Relaxed point defects in Sc3In2Cu5O10 (C2/m)

Each is one defect in a periodic cell, named by the atoms that it adds and removes. Nearby atoms may have rearranged, and its site needn't be the most stable one. Unless it was free, the lattice is the bulk crystal's, which may come from another functional.

One O vacancy (Cu20In8O39Sc12, charge +2), relaxed in r2SCAN:
79
Lattice="-4.6931 -8.1349 5.7151 4.6931 -8.1349 -5.7151 11.2823 0 0.015" pbc="T T T"
Sc 15.956 -8.135 -5.685
O 6.557 -8.09 -4.664
O 12.159 -8.163 -4.65
Cu 9.424 -9.767 -2.85
Cu 3.759 -9.703 -2.894
Cu 6.63 -7.986 -2.853
Cu 3.74 -6.484 -2.87
Cu 9.417 -6.529 -2.865
Cu 6.562 -11.46 -2.836
Cu 12.269 -11.507 -2.813
Cu 12.198 -8.16 -2.83
Cu 12.213 -4.813 -2.845
Cu 7.323 -5.443 -2.667
O 9.277 -12.967 -1.075
O 3.773 -9.65 -1.078
O 3.772 -3.287 -1.067
O 6.553 -1.627 -1.063
O 0.946 -14.573 -0.974
O 6.496 -14.631 -1.02
O 3.691 -12.988 -0.979
O 1.002 -11.52 -0.972
O 6.551 -11.4 -1.004
O 9.363 -9.767 -1.023
O 0.971 -8.148 -1.027
O 6.627 -8.095 -1.034
O 3.718 -6.501 -1.042
O 9.368 -6.494 -1.036
O 0.946 -4.831 -1.042
O 6.618 -4.836 -1.043
O 9.403 -3.314 -1.034
O 0.912 -1.59 -1.012
Sc 11.061 -13.027 -0.199
Sc 2.913 -11.21 -0.2
In 2.873 -14.727 -0.096
Sc 5.641 -3.26 -0.053
Sc 5.632 -13.007 0.009
Sc 8.41 -11.345 0.035
In 0.003 -9.793 0.017
Sc 2.811 -8.064 0.043
Sc 8.478 -8.117 0.015
In 0 -6.484 0.01
In 5.644 -6.47 0.023
Sc 2.818 -4.864 -0.036
Sc 11.277 -3.249 -0.006
In 2.823 -1.674 0.04
In 8.453 -1.652 -0.003
In 8.4 -14.649 0.057
In 5.659 -9.726 0.055
Sc 8.458 -4.869 0.095
O 4.722 -14.657 1.034
O 10.38 -14.586 1.027
O 7.459 -12.963 1.049
O 10.311 -11.488 1.005
O 4.604 -11.425 1.025
O 1.956 -9.801 1
O 10.321 -8.141 1.044
O 1.919 -6.476 1.042
O 4.666 -4.816 1.006
O 4.754 -1.64 1.037
O 10.376 -1.617 1.024
O 7.569 -9.734 1.065
O 4.67 -8.115 1.069
O 7.576 -6.513 1.085
O 10.324 -4.826 1.075
O 1.84 -3.306 1.051
O 7.48 -3.289 1.071
Cu -1.028 -11.456 2.822
Cu 1.93 -9.744 2.825
Cu -0.937 -8.197 2.84
Cu 4.597 -4.815 2.82
Cu 4.554 -11.521 2.855
Cu 7.594 -9.736 2.894
Cu 4.678 -8.094 2.891
Cu 1.884 -6.467 2.869
Cu 7.599 -6.441 2.914
Cu -1.027 -4.836 2.888
O -0.887 -8.206 4.656
O 4.731 -8.099 4.708
Sc 0.958 -8.175 5.692

One O vacancy (Cu20In8O39Sc12, charge +1, atomic moments summing to 0.8 μB), relaxed in r2SCAN:
79
Lattice="-4.6931 -8.1349 5.7151 4.6931 -8.1349 -5.7151 11.2823 0 0.015" pbc="T T T"
O 6.464 -8.226 -4.622
O 12.155 -8.168 -4.648
Cu 6.578 -11.437 -2.864
Cu 9.433 -9.765 -2.858
Cu 3.779 -9.737 -2.894
Cu 3.782 -6.471 -2.89
Cu 7.008 -5.323 -2.948
Cu 12.216 -4.803 -2.856
Cu 12.253 -11.504 -2.828
Cu 12.198 -8.17 -2.826
Cu 6.552 -8.078 -2.821
Cu 9.389 -6.426 -2.827
O 9.337 -12.983 -1.078
O 3.769 -9.698 -1.073
O 3.733 -6.499 -1.063
O 6.639 -4.859 -1.108
O 3.769 -3.27 -1.08
O 6.538 -1.62 -1.066
O 0.946 -14.602 -0.974
O 6.532 -14.645 -1.043
O 3.73 -12.996 -0.979
O 1.005 -11.5 -0.986
O 6.583 -11.4 -1.036
O 9.389 -9.742 -1.023
O 0.961 -8.15 -1.019
O 6.64 -8.111 -1.005
O 9.363 -6.505 -1.003
O 0.941 -4.843 -1.046
O 9.405 -3.313 -1.033
O 0.889 -1.63 -1.043
Sc 11.128 -13.046 -0.169
Sc 2.916 -11.278 -0.159
Sc 5.644 -3.261 -0.076
Sc 5.64 -13.025 -0.031
Sc 8.433 -11.361 -0.01
In 0.011 -9.787 0.048
In 5.669 -9.747 0.048
Sc 2.825 -8.085 0.003
In 0.002 -6.493 0.028
In 5.657 -6.467 0.004
Sc 2.818 -4.86 -0.045
Sc 8.448 -4.879 0.033
Sc 11.273 -3.256 0.016
In 8.442 -1.652 0.004
In 2.814 -1.631 -0.004
In 8.412 -14.658 0.056
Sc 8.491 -8.121 0.056
In 2.781 -14.557 0.323
O 10.377 -14.614 1.012
O 7.495 -12.953 1.032
O 10.316 -11.482 1.004
O 4.657 -11.425 1.021
O 1.968 -9.792 1.005
O 4.671 -8.118 1.045
O 1.94 -6.489 1.026
O 4.676 -4.819 0.993
O 1.855 -3.308 1.025
O 4.747 -1.65 1.021
O 10.363 -1.629 1.02
O 4.879 -14.64 1.082
O 7.588 -9.76 1.05
O 10.327 -8.133 1.122
O 7.573 -6.503 1.088
O 10.311 -4.842 1.078
O 7.465 -3.309 1.051
Cu -1.022 -11.457 2.814
Cu 1.948 -9.748 2.828
Cu 4.648 -4.823 2.815
Cu 4.604 -11.509 2.854
Cu 7.572 -9.767 2.872
Cu 4.656 -8.123 2.866
Cu -1.015 -8.016 2.942
Cu 1.918 -6.504 2.852
Cu 7.636 -6.443 2.923
Cu -1.032 -4.907 2.899
O 4.712 -8.121 4.684
O -0.98 -8.024 4.776
Sc 0.916 -8.141 5.69
Sc 6.582 -8.143 5.694

One Sc vacancy (Cu20In8O40Sc11, charge -3), loosely relaxed in r2SCAN:
79
Lattice="-4.6931 -8.1349 5.7151 4.6931 -8.1349 -5.7151 11.2823 0 0.015" pbc="T T T"
O 6.563 -8.158 -4.655
O 12.17 -8.127 -4.667
O 14.95 -6.782 -4.557
Cu 12.28 -11.306 -2.898
Cu 3.758 -9.762 -2.856
Cu 9.383 -9.744 -2.86
Cu 6.601 -8.138 -2.85
Cu 9.369 -6.484 -2.865
Cu 6.581 -11.444 -2.844
Cu 12.242 -8.14 -2.844
Cu 3.652 -6.651 -2.797
Cu 6.736 -4.844 -2.826
Cu 12.198 -4.826 -2.818
O 3.829 -12.964 -1.08
O 9.171 -12.947 -1.105
O 1.123 -11.208 -1.14
O 6.553 -14.644 -1.014
O 6.584 -11.413 -1.023
O 3.756 -9.724 -1.028
O 9.344 -9.732 -1.048
O 0.964 -8.134 -1.033
O 6.616 -8.117 -1.037
O 3.709 -6.492 -0.989
O 9.365 -6.506 -1.038
O 0.975 -4.853 -1.012
O 6.591 -4.831 -1.014
O 3.78 -3.293 -0.991
O 9.426 -3.293 -1.033
O 0.904 -1.678 -1.032
O 6.545 -1.62 -1.023
Sc 0.004 -16.182 -0.002
Sc 5.644 -16.236 0.006
In 2.751 -14.577 -0.023
In 8.538 -14.575 0.028
Sc 5.642 -13.007 0.007
Sc 2.759 -11.433 -0.011
Sc 8.525 -11.428 0.021
In 0.001 -9.881 0
In 5.643 -9.779 0.007
Sc 2.809 -8.164 -0.005
Sc 8.475 -8.165 0.019
In 0.003 -6.519 -0.004
In 5.641 -6.498 0.004
Sc 2.821 -4.885 0.035
Sc 8.464 -4.882 -0.022
Sc 0.003 -3.236 -0.004
Sc 5.642 -3.233 0.004
In 2.812 -1.615 -0.009
In 8.477 -1.615 0.025
O 4.733 -14.648 1.026
O 4.7 -11.417 1.036
O 7.53 -9.727 1.043
O 4.67 -8.121 1.048
O 10.322 -8.137 1.045
O 7.574 -6.495 0.998
O 10.314 -4.856 1.015
O 4.694 -4.834 1.021
O 1.858 -3.297 1.046
O 7.501 -3.296 1.006
O 10.386 -1.681 1.047
O 4.744 -1.622 1.034
O 2.118 -12.955 1.112
O 7.46 -12.968 1.084
O 1.944 -9.739 1.058
O 1.918 -6.51 1.051
O 10.16 -11.211 1.155
Cu 7.631 -6.653 2.807
Cu -0.9 -4.824 2.82
Cu 4.55 -4.834 2.832
Cu 4.703 -11.445 2.857
Cu -1.008 -11.307 2.913
Cu 7.534 -9.761 2.872
Cu 1.907 -9.749 2.871
Cu -0.954 -8.143 2.856
Cu 4.69 -8.148 2.861
Cu 1.909 -6.485 2.877
O -3.665 -6.776 4.567
O 4.726 -8.156 4.667
O -0.883 -8.125 4.679

One Sc vacancy (Cu20In8O40Sc11, charge -2, atomic moments summing to 1 μB), loosely relaxed in r2SCAN:
79
Lattice="-4.6931 -8.1349 5.7151 4.6931 -8.1349 -5.7151 11.2823 0 0.015" pbc="T T T"
O 6.56 -8.154 -4.652
O 12.173 -8.128 -4.665
O 14.953 -6.779 -4.563
Cu 12.305 -11.29 -2.895
Cu 3.749 -9.754 -2.857
Cu 9.381 -9.749 -2.858
Cu 9.367 -6.482 -2.867
Cu 6.581 -11.447 -2.843
Cu 6.601 -8.135 -2.849
Cu 12.252 -8.139 -2.844
Cu 3.655 -6.688 -2.808
Cu 6.755 -4.83 -2.822
Cu 12.202 -4.828 -2.822
O 3.825 -12.965 -1.078
O 9.167 -12.946 -1.109
O 1.122 -11.21 -1.141
O 6.55 -14.646 -1.017
O 6.583 -11.41 -1.024
O 3.753 -9.723 -1.031
O 9.347 -9.735 -1.048
O 0.967 -8.135 -1.035
O 6.615 -8.114 -1.037
O 3.71 -6.498 -1.001
O 9.364 -6.502 -1.04
O 0.974 -4.853 -1.017
O 6.595 -4.831 -1.012
O 3.778 -3.289 -0.996
O 9.424 -3.296 -1.034
O 0.906 -1.679 -1.034
O 6.542 -1.623 -1.027
Sc 0.004 -16.19 -0.004
Sc 5.644 -16.237 0.006
In 2.754 -14.576 -0.017
In 8.535 -14.576 0.023
Sc 5.643 -13.008 0.006
Sc 2.763 -11.432 -0.008
Sc 8.522 -11.427 0.02
In 0.002 -9.879 -0.001
In 5.642 -9.775 0.006
Sc 2.809 -8.163 0.004
Sc 8.477 -8.163 0.009
In 5.641 -6.496 0.004
In 11.284 -6.518 0.009
Sc 2.819 -4.886 0.026
Sc 8.465 -4.885 -0.014
Sc 0.003 -3.24 -0.004
Sc 5.643 -3.231 0.005
In 2.813 -1.613 0.001
In 8.474 -1.613 0.015
O 4.734 -14.649 1.026
O 4.702 -11.415 1.037
O 7.532 -9.724 1.044
O 4.671 -8.117 1.05
O 10.321 -8.135 1.046
O 1.919 -6.508 1.05
O 7.573 -6.501 1.01
O 10.315 -4.857 1.02
O 4.691 -4.833 1.02
O 1.859 -3.3 1.047
O 7.505 -3.293 1.013
O 10.383 -1.681 1.048
O 4.746 -1.625 1.038
O 2.119 -12.953 1.118
O 7.463 -12.969 1.082
O 1.942 -9.742 1.058
O 10.158 -11.204 1.157
Cu 7.636 -6.693 2.815
Cu -0.899 -4.829 2.824
Cu 4.534 -4.821 2.831
Cu 4.702 -11.451 2.857
Cu -1.032 -11.285 2.913
Cu 1.902 -9.753 2.869
Cu 7.546 -9.756 2.871
Cu -0.962 -8.139 2.857
Cu 4.688 -8.141 2.861
Cu 1.903 -6.486 2.875
O -3.664 -6.777 4.571
O 4.728 -8.154 4.664
O -0.886 -8.127 4.678

One In vacancy (Cu20In7O40Sc12, charge -3), loosely relaxed in r2SCAN:
79
Lattice="-4.6931 -8.1349 5.7151 4.6931 -8.1349 -5.7151 11.2823 0 0.015" pbc="T T T"
O 6.549 -8.136 -4.672
O 12.187 -8.137 -4.691
Cu 12.28 -11.532 -2.87
Cu 3.784 -9.772 -2.87
Cu 9.303 -9.768 -2.864
Cu 6.581 -8.134 -2.85
Cu 12.267 -8.038 -2.877
Cu 3.765 -6.501 -2.857
Cu 9.382 -6.485 -2.86
Cu 6.579 -11.44 -2.849
Cu 6.586 -4.845 -2.845
Cu 12.22 -4.843 -2.844
O 1.081 -11.63 -1.106
O 3.748 -9.758 -1.056
O 9.142 -9.766 -1.088
O 1.103 -7.951 -1.12
O 0.895 -14.677 -1.035
O 6.549 -14.649 -1.022
O 3.814 -12.988 -1.039
O 9.418 -12.987 -1.049
O 6.588 -11.441 -1.028
O 6.604 -8.121 -1.035
O 3.75 -6.483 -1.031
O 9.346 -6.473 -1.046
O 0.955 -4.832 -1.029
O 6.607 -4.824 -1.024
O 3.785 -3.284 -1.014
O 9.423 -3.294 -1.024
O 0.903 -1.632 -1.03
O 6.533 -1.622 -1.023
Sc 5.643 -16.257 0.006
Sc 0.002 -16.248 -0.002
In 2.808 -14.599 -0.018
In 8.477 -14.599 0.028
Sc 5.642 -12.991 0.006
Sc 11.284 -12.904 0.011
Sc 2.739 -11.334 -0.011
Sc 8.55 -11.33 0.015
In 5.643 -9.771 0.007
Sc 2.733 -8.195 0.007
Sc 8.55 -8.193 0.005
In 0.001 -6.589 -0.001
In 5.64 -6.512 0.005
Sc 2.815 -4.916 -0.02
Sc 8.467 -4.916 0.032
Sc 5.643 -3.253 0.003
Sc 11.285 -3.269 0.01
In 2.819 -1.642 0.012
In 8.464 -1.64 0.002
O 4.734 -14.653 1.034
O 10.388 -14.68 1.047
O 7.474 -12.988 1.046
O 4.696 -11.445 1.041
O 4.679 -8.126 1.048
O 7.531 -6.486 1.042
O 4.678 -4.826 1.032
O 10.331 -4.834 1.035
O 1.86 -3.298 1.037
O 7.498 -3.288 1.025
O 4.753 -1.626 1.031
O 10.384 -1.636 1.036
O 1.867 -12.993 1.056
O 10.204 -11.632 1.115
O 2.145 -9.773 1.096
O 7.539 -9.763 1.063
O 10.178 -7.95 1.135
O 1.937 -6.477 1.058
Cu -0.993 -11.529 2.881
Cu 4.705 -11.442 2.863
Cu 1.983 -9.773 2.872
Cu 7.508 -9.77 2.876
Cu 4.7 -8.132 2.864
Cu -0.989 -8.042 2.892
Cu 1.902 -6.483 2.872
Cu 7.516 -6.501 2.869
Cu -0.935 -4.838 2.851
Cu 4.695 -4.843 2.852
O -0.903 -8.135 4.705
O 4.735 -8.132 4.685

One In vacancy (Cu20In7O40Sc12, charge -2, atomic moments summing to 1 μB), loosely relaxed in r2SCAN:
79
Lattice="-4.6931 -8.1349 5.7151 4.6931 -8.1349 -5.7151 11.2823 0 0.015" pbc="T T T"
O 6.549 -8.136 -4.672
O 12.189 -8.134 -4.679
Cu 12.301 -11.566 -2.877
Cu 3.78 -9.772 -2.866
Cu 9.287 -9.767 -2.867
Cu 6.58 -8.132 -2.852
Cu 12.283 -8.018 -2.868
Cu 3.751 -6.495 -2.857
Cu 9.379 -6.486 -2.86
Cu 6.579 -11.444 -2.85
Cu 6.586 -4.837 -2.845
Cu 12.224 -4.844 -2.844
O 9.421 -12.985 -1.052
O 1.087 -11.638 -1.114
O 3.745 -9.758 -1.055
O 9.139 -9.765 -1.093
O 1.102 -7.952 -1.117
O 0.897 -14.676 -1.037
O 6.547 -14.651 -1.024
O 3.812 -12.989 -1.041
O 6.587 -11.442 -1.029
O 6.603 -8.121 -1.039
O 3.748 -6.483 -1.033
O 9.349 -6.476 -1.049
O 0.957 -4.831 -1.031
O 6.606 -4.824 -1.026
O 3.782 -3.289 -1.018
O 9.424 -3.292 -1.026
O 0.902 -1.629 -1.033
O 6.536 -1.621 -1.023
Sc 5.643 -16.254 0.006
Sc 0.001 -16.249 -0.002
In 2.808 -14.597 -0.01
In 8.476 -14.597 0.02
Sc 5.642 -12.991 0.006
Sc 11.284 -12.907 0.01
Sc 2.742 -11.335 -0.009
Sc 8.545 -11.331 0.013
In 5.643 -9.771 0.006
Sc 2.738 -8.194 0.013
Sc 8.547 -8.193 0.002
In 0.002 -6.584 -0.002
In 5.641 -6.512 0.004
Sc 2.814 -4.918 -0.008
Sc 8.47 -4.917 0.021
Sc 5.641 -3.255 0.002
Sc 11.285 -3.266 0.01
In 2.818 -1.642 0.008
In 8.467 -1.639 0.005
O 4.735 -14.654 1.036
O 10.386 -14.68 1.049
O 7.475 -12.99 1.048
O 4.697 -11.445 1.042
O 7.534 -6.484 1.044
O 4.681 -4.825 1.033
O 10.33 -4.832 1.037
O 1.86 -3.297 1.038
O 7.502 -3.292 1.025
O 4.751 -1.625 1.031
O 10.385 -1.635 1.041
O 1.864 -12.989 1.059
O 10.201 -11.634 1.12
O 2.148 -9.772 1.102
O 7.541 -9.762 1.063
O 4.681 -8.124 1.051
O 10.179 -7.943 1.135
O 1.936 -6.481 1.061
Cu -1.021 -11.567 2.883
Cu 4.704 -11.447 2.862
Cu 1.994 -9.769 2.875
Cu 7.51 -9.768 2.874
Cu 4.7 -8.132 2.865
Cu -0.998 -8.016 2.886
Cu 1.9 -6.485 2.873
Cu 7.529 -6.496 2.869
Cu -0.936 -4.839 2.851
Cu 4.7 -4.836 2.851
O -0.904 -8.131 4.697
O 4.734 -8.132 4.684

One interstitial O atom (Cu20In8O41Sc12, charge -2), loosely relaxed in r2SCAN:
81
Lattice="-4.6931 -8.1349 5.7151 4.6931 -8.1349 -5.7151 11.2823 0 0.015" pbc="T T T"
O 12.211 -8.124 -4.682
O 6.401 -7.892 -4.678
O 7.512 -9.807 -3.197
Cu 12.103 -11.377 -2.859
Cu 3.798 -9.779 -2.906
Cu 12.128 -8.2 -2.854
Cu 3.869 -6.542 -2.891
Cu 9.41 -6.525 -2.872
Cu 6.579 -4.938 -2.891
Cu 12.18 -4.905 -2.892
Cu 6.53 -11.529 -2.835
Cu 9.52 -9.801 -2.823
Cu 6.52 -8.046 -2.825
O 6.559 -14.643 -1.057
O 12.151 -14.578 -1.079
O 3.777 -12.977 -1.073
O 3.739 -9.762 -1.08
O 3.734 -6.51 -1.066
O 0.937 -4.904 -1.102
O 6.606 -4.851 -1.062
O 9.404 -3.293 -1.071
O 6.598 -1.621 -1.098
O 9.427 -12.935 -1.027
O 0.933 -11.41 -1.037
O 6.604 -11.434 -0.966
O 0.937 -8.151 -1.04
O 6.597 -8.1 -0.962
O 9.369 -6.538 -1.038
O 0.997 -1.625 -0.966
O 9.407 -9.759 -0.946
O 3.731 -3.207 -0.941
Sc 5.647 -13.018 -0.06
Sc 2.817 -11.382 -0.062
Sc 2.819 -8.127 -0.082
Sc 11.297 -3.269 -0.064
In 2.817 -14.618 -0.046
In 8.469 -14.625 -0.015
Sc -0.004 -13.008 0.014
Sc 8.457 -11.368 0.019
In 5.65 -9.77 0.007
Sc 8.463 -8.146 0.003
In -0.007 -6.51 0.024
In 5.633 -6.478 0.02
Sc 2.801 -4.877 -0.04
Sc 8.46 -4.885 -0.036
Sc 5.649 -3.23 -0.046
In 8.467 -1.64 0.014
In -0.005 -9.774 0.062
In 2.818 -1.637 0.442
O 4.751 -14.635 1.01
O 10.37 -14.633 1.01
O 7.496 -12.991 1.015
O 1.865 -12.94 0.997
O 4.652 -11.434 1.004
O 1.954 -9.761 0.991
O 4.634 -8.143 1.032
O 1.934 -6.546 0.998
O 7.579 -6.488 1.022
O 4.675 -4.828 1.021
O 10.296 -4.845 1.002
O 1.691 -3.559 1.02
O 7.519 -3.317 1.018
O 5.043 -1.628 1.035
O 10.396 -1.637 0.996
O 10.312 -11.443 1.119
O 7.569 -9.756 1.095
O 10.303 -8.125 1.134
Cu 4.651 -11.445 2.824
Cu 1.989 -9.763 2.809
Cu 4.649 -8.14 2.846
Cu 1.904 -6.418 2.828
Cu 7.509 -6.444 2.83
Cu -0.836 -4.807 2.812
Cu -1.018 -11.327 2.939
Cu 7.67 -9.767 2.931
Cu -1.005 -8.243 2.95
Cu 4.71 -4.762 2.855
O 4.729 -8.129 4.656
O -0.944 -8.219 4.777
Sc 0.964 -8.149 5.692
Sc 6.608 -8.123 5.676

One interstitial O atom (Cu20In8O41Sc12, charge -1, atomic moments summing to 1 μB), loosely relaxed in r2SCAN:
81
Lattice="-4.6931 -8.1349 5.7151 4.6931 -8.1349 -5.7151 11.2823 0 0.015" pbc="T T T"
O 12.195 -8.129 -4.674
O 6.39 -7.906 -4.689
O 7.515 -9.675 -3.169
Cu 12.143 -11.407 -2.855
Cu 3.791 -9.772 -2.904
Cu 6.497 -8.073 -2.858
Cu 12.165 -8.143 -2.85
Cu 3.797 -6.529 -2.893
Cu 9.428 -6.5 -2.871
Cu 6.611 -4.872 -2.891
Cu 12.201 -4.893 -2.867
Cu 6.581 -11.48 -2.824
Cu 9.475 -9.845 -2.825
O 6.544 -14.645 -1.056
O 12.153 -14.581 -1.079
O 3.79 -12.973 -1.075
O 3.745 -9.761 -1.079
O 3.735 -6.51 -1.07
O 0.944 -4.893 -1.075
O 6.61 -4.861 -1.068
O 9.415 -3.294 -1.064
O 6.592 -1.628 -1.086
O 9.424 -12.945 -1.027
O 0.937 -11.417 -1.039
O 6.612 -11.444 -0.96
O 9.403 -9.776 -0.958
O 0.94 -8.149 -1.042
O 6.589 -8.101 -1.002
O 9.372 -6.54 -1.042
O 0.991 -1.625 -0.978
O 3.74 -3.221 -0.95
In 2.816 -14.614 -0.058
Sc 2.822 -11.382 -0.064
Sc 2.823 -8.133 -0.066
Sc 5.65 -3.243 -0.054
In 8.457 -14.629 -0.018
Sc -0.007 -13.011 0.014
Sc 5.646 -13.027 -0.021
Sc 8.461 -11.384 0.041
In 5.654 -9.774 0.01
Sc 8.462 -8.147 0.004
In -0.004 -6.51 0.027
In 5.634 -6.485 0.027
Sc 2.805 -4.876 -0.029
Sc 8.467 -4.887 -0.036
Sc 11.301 -3.264 -0.048
In 8.465 -1.651 0.026
In 0.001 -9.781 0.06
In 2.82 -1.627 0.387
O 4.741 -14.653 1.014
O 10.363 -14.645 1.012
O 7.497 -12.998 1.035
O 1.87 -12.945 1.001
O 4.655 -11.436 1.008
O 1.956 -9.766 0.996
O 4.645 -8.146 1.03
O 1.937 -6.545 1.002
O 7.577 -6.497 1.015
O 4.679 -4.834 1.023
O 10.301 -4.843 1.007
O 1.743 -3.492 1.032
O 7.512 -3.326 1.025
O 4.996 -1.648 1.039
O 10.401 -1.628 1.001
O 10.319 -11.446 1.117
O 7.573 -9.753 1.085
O 10.3 -8.134 1.115
Cu 4.658 -11.444 2.829
Cu 1.984 -9.77 2.817
Cu 4.641 -8.148 2.845
Cu 1.906 -6.465 2.83
Cu 7.515 -6.44 2.827
Cu -0.895 -4.812 2.814
Cu -1.007 -11.341 2.934
Cu 7.671 -9.761 2.921
Cu -1.008 -8.222 2.932
Cu 4.703 -4.789 2.856
O 4.71 -8.138 4.656
O -0.947 -8.21 4.762
Sc 6.588 -8.124 5.636
Sc 0.958 -8.156 5.679

One interstitial Cu atom (Cu21In8O40Sc12, charge +1), relaxed in r2SCAN:
81
Lattice="-4.6931 -8.1349 5.7151 4.6931 -8.1349 -5.7151 11.2823 0 0.015" pbc="T T T"
Sc 10.343 -8.132 -5.677
O 6.555 -8.143 -4.682
O 12.207 -8.148 -4.663
Cu 5.612 -9.849 -3.564
Cu 6.752 -7.921 -2.859
Cu 3.744 -6.508 -2.857
Cu 6.776 -11.731 -2.826
Cu 12.288 -11.398 -2.843
Cu 3.404 -9.758 -2.845
Cu 9.346 -9.763 -2.847
Cu 12.296 -8.156 -2.843
Cu 9.342 -6.51 -2.842
Cu 6.582 -4.874 -2.849
Cu 12.23 -4.844 -2.843
O 0.905 -14.631 -1.041
O 6.535 -14.644 -1.01
O 9.426 -12.973 -1.013
O 3.798 -12.945 -1.036
O 6.639 -11.485 -1.017
O 0.974 -11.438 -1.032
O 3.654 -9.755 -1.03
O 9.347 -9.764 -1.021
O 0.985 -8.128 -1.039
O 6.643 -8.084 -1.05
O 3.716 -6.512 -1.026
O 9.358 -6.503 -1.018
O 0.972 -4.848 -1.038
O 6.599 -4.834 -1.02
O 3.795 -3.32 -1.035
O 9.415 -3.292 -1.047
O 0.906 -1.626 -1.038
O 6.51 -1.625 -1.023
In 5.642 -9.775 -0.103
Sc 11.261 -3.283 -0.079
In 2.862 -1.638 -0.1
In 2.835 -14.607 -0.041
In 8.463 -14.631 0.006
Sc -0.003 -13.011 0.015
Sc 5.64 -13.024 0.041
Sc 2.82 -11.384 0.041
In 11.282 -9.777 -0.013
Sc 2.815 -8.134 0.05
Sc 8.469 -8.139 0.038
In -0.003 -6.503 0.004
In 5.64 -6.49 0.026
Sc 2.829 -4.904 -0.013
Sc 8.455 -4.892 0.017
Sc 5.646 -3.254 0.031
In 8.44 -1.643 -0.037
Sc 8.469 -11.386 0.05
O 10.391 -14.665 1.043
O 1.861 -12.995 1.04
O 4.697 -11.403 1.018
O 7.531 -9.76 1.027
O 4.694 -8.164 1.014
O 10.328 -4.821 1.035
O 7.511 -3.287 1.046
O 4.718 -1.628 1.043
O 4.724 -14.65 1.051
O 7.504 -12.99 1.057
O 10.33 -11.431 1.052
O 1.902 -9.763 1.051
O 10.323 -8.145 1.052
O 1.916 -6.492 1.054
O 7.567 -6.503 1.053
O 4.661 -4.839 1.057
O 1.856 -3.28 1.056
O 10.373 -1.627 1.056
Cu 4.741 -11.386 2.842
Cu 4.748 -8.192 2.831
Cu -0.927 -11.461 2.857
Cu 1.84 -9.765 2.868
Cu 7.471 -9.765 2.855
Cu -0.903 -8.129 2.85
Cu 7.541 -6.506 2.869
Cu 1.883 -6.44 2.88
Cu -0.936 -4.804 2.851
Cu 4.622 -4.816 2.881
O -0.879 -8.109 4.666
O 4.736 -8.143 4.655
Sc 6.577 -8.102 5.656

One interstitial Sc atom (Cu20In8O40Sc13, charge +3), loosely relaxed in r2SCAN:
81
Lattice="-4.6931 -8.1349 5.7151 4.6931 -8.1349 -5.7151 11.2823 0 0.015" pbc="T T T"
O 6.542 -8.123 -4.678
O 12.149 -8.089 -4.686
Cu 6.576 -10.405 -2.88
Cu 3.85 -9.731 -2.859
Cu 9.312 -9.71 -2.874
Cu 6.579 -8.038 -2.861
Cu 12.221 -8.029 -2.85
Cu 3.73 -6.526 -2.872
Cu 9.433 -6.508 -2.85
Cu 6.578 -4.832 -2.862
Cu 12.217 -4.819 -2.86
Cu 12.224 -11.495 -2.85
O 6.596 -11.587 -1.255
O 0.9 -14.634 -1.05
O 9.428 -12.983 -1.068
O 9.336 -9.748 -1.052
O 3.831 -12.97 -1.047
O 0.975 -11.443 -1.046
O 3.732 -9.746 -1.036
O 1.008 -8.09 -1.03
O 6.615 -8.123 -1.045
O 3.703 -6.536 -1.037
O 9.361 -6.517 -1.025
O 0.954 -4.837 -1.036
O 6.576 -4.838 -1.037
O 3.769 -3.263 -1.05
O 9.439 -3.285 -1.012
O 0.935 -1.679 -1.023
O 6.551 -1.647 -1.037
Sc 2.845 -4.878 -0.186
In 2.824 -14.631 -0.034
In 8.463 -14.626 -0.009
Sc 0.01 -13.028 0.027
Sc 2.818 -11.391 -0.022
Sc 8.481 -11.385 -0.024
In 5.645 -9.778 -0.015
In 11.283 -9.775 -0.048
Sc 2.836 -8.156 0.008
Sc 8.469 -8.133 0.04
In 5.638 -6.497 0.023
In 11.279 -6.495 0.014
Sc 8.447 -4.89 -0.038
Sc 5.646 -3.255 0.016
Sc 11.263 -3.253 0.019
In 2.822 -1.637 0.001
In 8.462 -1.638 0.058
Sc 5.618 -13.018 0.167
O 4.758 -14.671 1.03
O 10.383 -14.66 1.031
O 1.885 -12.978 1.027
O 7.508 -12.968 1.016
O 4.694 -11.405 1.037
O 10.303 -11.426 1.014
O 1.915 -9.786 1.035
O 7.534 -9.818 1.014
O 10.342 -8.155 1.047
O 4.666 -8.137 1.049
O 7.562 -6.504 1.041
O 4.629 -4.838 1.029
O 7.489 -3.311 1.045
O 4.736 -1.607 1.019
O 10.413 -1.621 1.05
O 10.315 -4.852 1.064
O 1.921 -6.353 1.237
O 1.861 -3.463 1.237
Cu -0.985 -11.396 2.83
Cu -0.844 -8.173 2.846
Cu 1.893 -7.526 2.84
Sc 1.881 -4.896 2.849
Cu 4.764 -4.841 2.836
Cu 4.748 -11.394 2.872
Cu 1.887 -9.888 2.858
Cu 7.532 -9.883 2.861
Cu 4.612 -8.161 2.864
Cu 7.523 -6.455 2.861
Cu -1.008 -4.849 2.86
O 1.845 -6.361 4.463
O -0.894 -8.131 4.66
O 4.708 -8.148 4.677
Sc 0.941 -8.145 5.688
Sc 6.585 -8.133 5.675
